Relaxed surfaces of W2O4IBr4Li (P-1)

Miller indices refer to the conventional cell with roughly a = 19.4 Å, b = 7.6 Å, c = 7.5 Å, alpha = 90.0°, beta = 95.5°, gamma = 95.1°. A slab's termination, or an adsorbate's site, needn't be the most stable one. Unless it was free, the lattice is the bulk crystal's, which may come from another functional.

A (100) slab (16 Br, 4 I, 4 Li, 16 O and 8 W atoms), relaxed in r2SCAN+rVV10 with the first 20 atoms held:
48
Lattice="7.6466 0 0 -0.0014 7.4274 0 0 0 30.9467" pbc="T T F"
W 2.146 1.823 12.926
O 2.161 3.697 12.935
O 7.578 5.285 12.944
W 1.673 5.537 12.923
O 1.658 7.41 12.933
O 3.888 1.572 12.956
W 5.976 1.777 12.958
O 0.062 2.085 12.957
O 5.458 3.677 12.971
W 5.49 5.491 12.96
O 3.757 5.799 12.968
O 6.007 7.392 12.969
Br 5.756 1.878 15.416
Br 5.739 5.592 15.415
I 1.903 1.832 15.604
I 1.883 5.545 15.605
I 4.032 0.004 18.447
I 4.051 3.718 18.447
Br 0.195 3.672 18.637
Br 0.178 7.386 18.636
Li 5.737 1.855 7.343
Li 5.733 5.568 7.342
Li 1.915 1.856 7.362
Br -0.001 3.712 7.364
Br 3.826 3.712 7.366
Li 1.909 5.57 7.362
Br 3.825 7.425 7.364
Br 7.644 7.426 7.366
Br 1.902 1.833 10.477
Br 5.725 1.885 10.517
Br 1.926 5.546 10.475
Br 5.73 5.598 10.518
W 3.787 0.012 21.13
W 7.604 0.062 21.093
O 2.047 0.266 21.097
O 4.276 1.854 21.121
O 7.573 1.873 21.082
O 2.178 3.465 21.084
W 4.263 3.726 21.133
W 0.446 3.776 21.091
O 6.003 3.98 21.109
O 0.477 5.587 21.08
O 3.772 5.567 21.12
O 5.871 7.179 21.095
Br 0.211 3.667 23.534
Br 0.2 7.381 23.535
Br 4.025 0.005 23.578
Br 4.017 3.717 23.58

A (100) slab (16 Br, 4 I, 4 Li, 16 O and 8 W atoms), relaxed in r2SCAN+rVV10:
48
Lattice="7.6466 0 0 -0.0014 7.4274 0 0 0 31.1673" pbc="T T F"
I 5.763 1.91 7.355
I 5.733 5.623 7.355
Br 1.936 1.86 7.569
Br 1.91 5.574 7.569
O 5.998 0.045 10.031
O 1.649 0.063 10.013
O 3.901 1.656 10.013
W 5.983 1.921 10.041
W 2.168 1.965 10.019
O 0.078 2.169 10.021
O 2.199 3.776 10.013
O 5.496 3.759 10.03
O 7.592 5.369 10.014
W 5.51 5.635 10.04
W 1.679 5.678 10.019
O 3.769 5.883 10.02
Br 1.922 1.855 12.461
Br 5.742 1.909 12.489
Br 1.927 5.569 12.461
Br 5.751 5.622 12.489
Br 0 0 15.584
Br 3.823 0 15.584
Li 1.916 1.859 15.603
Li 5.739 1.855 15.565
Br -0.001 3.714 15.584
Br 3.823 3.714 15.584
Li 1.906 5.572 15.602
Li 5.729 5.569 15.565
Br 1.895 1.805 18.678
Br 5.718 1.859 18.707
Br 1.903 5.519 18.678
Br 5.724 5.572 18.707
O 3.876 1.544 21.147
W 5.966 1.749 21.148
W 2.135 1.793 21.127
O 2.149 3.668 21.137
O 7.568 5.258 21.146
W 1.662 5.506 21.127
W 5.477 5.463 21.148
O 1.647 7.382 21.137
O 0.053 2.058 21.153
O 5.446 3.651 21.155
O 3.744 5.772 21.154
O 5.996 7.365 21.154
Br 5.735 1.853 23.598
Br 5.709 5.567 23.598
I 1.912 1.804 23.812
I 1.883 5.518 23.813
